Relaxed crystal structures

Ba2O(SO4) (P21/c), relaxed in r2SCAN:
{"group": "P2_1/c", "cell": {"a": 10.134, "b": 7.782, "c": 7.599, "beta": 109.18}, "sites": [["Ba", "4e", 0.1321, 0.1346, 0.4204], ["Ba", "4e", 0.5127, 0.6194, 0.226], ["S", "4e", 0.1907, 0.5828, 0.4486], ["O", "4e", 0.1871, 0.4714, 0.606], ["O", "4e", 0.1383, 0.4781, 0.2747], ["O", "4e", 0.3376, 0.6345, 0.4805], ["O", "4e", 0.1006, 0.7353, 0.4313], ["O", "4e", 0.3811, 0.3602, 0.0322]]}
